Relaxed structures: I4/m Ti4O5(001) on Pm-3m ZrRu(100)

1 cell of Ti4O5(001) on 4 of ZrRu(100), with [010] along [010]; the film is strained by −1.2% and −1.2% in the plane and +1.1% along its normal. The learned potential PET-MAD placed the film on the substrate, for up to three pairs of terminations. DFT then relaxed up to 6 Å on each side of the interface, with the rest of the substrate held and the rest of the film rigid, and the same atoms of each slab alone.

The interface (30 O, 16 Ru, 24 Ti and 16 Zr atoms), relaxed in r2SCAN+rVV10:
86
Lattice="6.5082 0 0 0 6.5082 0 0 0 38.4" pbc="T T F"
Zr 0 0.003 7.133
Zr 3.254 0.003 7.133
Zr 0 3.257 7.133
Zr 3.254 3.257 7.133
Ru 1.626 1.625 8.686
Ru 4.88 1.625 8.686
Ru 1.626 4.879 8.686
Ru 4.88 4.879 8.686
Zr 0.004 0.003 10.378
Zr 3.259 0.003 10.378
Zr 0.004 3.257 10.378
Zr 3.259 3.257 10.378
Ru 1.627 1.627 11.999
Ru 4.881 1.627 11.999
Ru 1.627 4.881 11.999
Ru 4.881 4.881 11.999
Zr 0 3.257 13.643
Zr 3.25 3.257 13.642
Zr 0.001 6.507 13.643
Zr 3.25 6.507 13.641
Ru 1.627 1.631 15.206
Ru 4.879 1.631 15.213
Ru 1.624 4.883 15.242
Ru 4.876 4.882 15.206
Zr 3.255 0.037 16.919
Zr 6.481 0.016 16.919
Zr 6.502 3.241 16.923
Zr 3.276 3.263 16.925
Ru 1.629 1.649 18.347
Ru 4.873 1.625 18.32
Ru 4.89 4.908 18.341
Ru 1.622 4.906 18.405
Ti 2.34 3.024 20.316
Ti 3.652 5.785 20.3
Ti 0.918 0.567 20.4
Ti 6.115 4.363 20.388
O 1.627 5.06 20.517
O 2.863 1.102 20.981
O 0.458 2.541 20.975
O 4.129 3.875 20.985
O 5.575 6.269 20.952
O 1.015 0.571 22.822
O 6.107 4.446 22.838
Ti 2.993 1.097 22.947
O 4.887 1.78 22.936
Ti 4.149 3.672 22.925
O 3.646 5.681 22.942
Ti 0.223 2.534 22.959
O 2.233 3.028 22.95
Ti 5.624 6.393 22.988
Ti 0.892 0.388 24.886
O 4.308 3.759 24.939
Ti 6.271 4.383 24.921
O 2.868 1.183 24.986
O 0.377 2.4 25.038
Ti 2.34 3.192 25.049
O 1.607 5.046 24.96
Ti 3.461 5.709 25.007
O 5.437 6.309 25.078
Ti 4.088 3.688 26.936
O 1.04 0.472 26.98
Ti 2.96 1.203 27.002
O 4.833 1.805 27.041
O 6.064 4.387 27.038
Ti 0.204 2.384 27.118
O 3.609 5.722 27.119
O 2.136 3.113 27.165
Ti 5.593 6.448 27.165
O 4.224 3.765 29.028
Ti 0.778 0.459 29.081
O 2.769 1.183 29.117
O 0.268 2.504 29.161
Ti 6.122 4.507 29.211
O 1.517 5.091 29.155
O 5.304 6.472 29.151
Ti 2.278 3.228 29.276
Ti 3.408 5.676 29.263
Ti 2.837 1.162 31.073
Ti 0.145 2.611 31.086
Ti 3.952 3.833 31.064
Ti 5.492 6.368 31.083
O 0.84 0.664 31.227
O 5.979 4.456 31.33
O 4.751 1.851 31.356
O 2.08 3.057 31.376
O 3.523 5.816 31.377

The strained slab of I4/m Ti4O5(001) alone (30 O and 24 Ti atoms), relaxed in r2SCAN+rVV10:
54
Lattice="6.5082 0 0 0 6.5082 0 0 0 24" pbc="T T F"
O 4.408 4.39 6.621
O 1.707 5.625 6.574
O 5.549 0.361 6.697
O 2.869 1.706 6.689
O 0.539 3.045 6.768
Ti 0.902 1.039 6.936
Ti 2.539 3.725 6.915
Ti 3.625 6.328 6.934
Ti 6.29 4.923 6.952
Ti 3.126 1.724 8.737
Ti 4.232 4.245 8.704
Ti 5.704 0.508 8.825
Ti 0.323 2.945 8.827
O 1.193 1.016 8.9
O 4.952 2.377 8.903
O 2.281 3.626 8.928
O 6.22 4.963 8.912
O 3.741 6.256 8.929
O 4.373 4.362 10.845
Ti 0.98 0.945 10.925
O 2.926 1.731 10.893
O 5.53 0.367 10.993
O 0.474 2.983 10.972
Ti 6.34 4.956 10.963
O 1.707 5.585 10.953
Ti 3.545 6.282 11.037
Ti 2.452 3.727 11.084
O 1.128 1.035 12.948
Ti 4.176 4.251 12.904
Ti 3.048 1.766 12.97
O 4.921 2.368 13.008
O 6.152 4.95 13.006
Ti 5.681 0.503 13.133
Ti 0.292 2.947 13.086
O 2.223 3.676 13.133
O 3.697 6.285 13.087
Ti 0.865 1.022 15.049
O 4.312 4.328 14.996
O 5.392 0.527 15.118
O 2.857 1.746 15.085
O 0.355 3.067 15.129
O 1.605 5.654 15.123
Ti 2.365 3.791 15.244
Ti 6.21 5.07 15.178
Ti 3.495 6.239 15.231
Ti 2.925 1.725 17.041
Ti 4.04 4.396 17.032
Ti 5.579 0.423 17.051
Ti 0.233 3.174 17.054
O 0.928 1.227 17.194
O 4.839 2.414 17.324
O 2.168 3.62 17.344
O 6.066 5.019 17.298
O 3.611 6.379 17.345

The interface (30 O, 16 Ru, 24 Ti and 16 Zr atoms), relaxed in r2SCAN+rVV10:
86
Lattice="6.5082 0 0 0 6.5082 0 0 0 38.4" pbc="T T F"
Ru 1.625 1.621 7.163
Ru 4.88 1.621 7.163
Ru 1.625 4.875 7.163
Ru 4.88 4.875 7.163
Zr 3.253 3.247 8.416
Zr 6.507 3.247 8.416
Zr 3.253 6.502 8.416
Zr 6.507 6.502 8.416
Ru 1.626 1.624 10.15
Ru 4.88 1.624 10.15
Ru 1.626 4.878 10.15
Ru 4.88 4.878 10.15
Zr 0 0 11.708
Zr 3.254 0 11.708
Zr 0 3.254 11.708
Zr 3.254 3.254 11.708
Ru 1.628 1.625 13.349
Ru 4.884 4.885 13.344
Ru 4.884 1.627 13.38
Ru 1.628 4.884 13.365
Zr 3.232 0.022 14.975
Zr 0.031 3.238 14.969
Zr 3.279 3.277 14.983
Zr 6.498 6.496 14.986
Ru 1.651 1.66 16.5
Ru 4.867 4.854 16.48
Ru 1.641 4.879 16.642
Ru 4.875 1.639 16.692
Zr 2.919 0.289 18.262
Zr 0.291 2.934 18.269
Zr 6.159 6.152 18.285
Zr 3.633 3.649 18.381
Ti 4.934 1.662 20.466
O 0.409 2.553 20.509
O 3.002 0.968 20.556
O 4.172 3.595 20.593
O 5.691 6.309 20.619
Ti 1.012 0.64 20.661
Ti 6.207 4.402 20.713
Ti 3.81 5.574 20.699
O 1.702 5.124 20.813
O 4.997 1.766 22.621
Ti 0.471 2.318 22.578
Ti 3.031 1.137 22.746
O 2.348 2.995 22.74
Ti 4.224 3.717 22.663
Ti 1.647 4.843 22.696
O 1.085 0.348 22.804
O 6.215 4.259 22.796
O 3.588 5.68 22.764
Ti 4.84 1.601 24.724
O 0.3 2.376 24.726
O 1.756 5.005 24.741
O 4.335 3.621 24.814
Ti 3.739 5.598 24.805
O 5.588 6.245 24.778
Ti 0.91 0.433 24.855
O 2.883 1.008 24.864
Ti 6.319 4.363 24.916
O 4.995 1.679 26.793
Ti 0.407 2.41 26.816
Ti 1.535 4.894 26.75
O 1.056 0.421 26.933
O 2.28 3.012 26.854
Ti 4.159 3.59 26.932
O 3.511 5.594 26.852
Ti 3.04 1.147 26.979
O 6.09 4.32 26.979
O 1.671 4.972 28.842
Ti 4.732 1.666 28.895
O 0.216 2.39 28.931
O 2.751 1.171 28.964
O 4.222 3.71 28.975
Ti 3.568 5.714 29.024
O 5.472 6.298 28.969
Ti 0.854 0.375 29.076
Ti 6.232 4.435 29.089
Ti 2.938 1.067 30.896
Ti 0.283 2.369 30.886
Ti 4.1 3.817 30.9
Ti 1.399 5.04 30.878
O 4.795 1.871 31.04
O 3.425 5.663 31.144
O 0.969 0.515 31.191
O 2.198 3.058 31.169
O 6.035 4.263 31.19
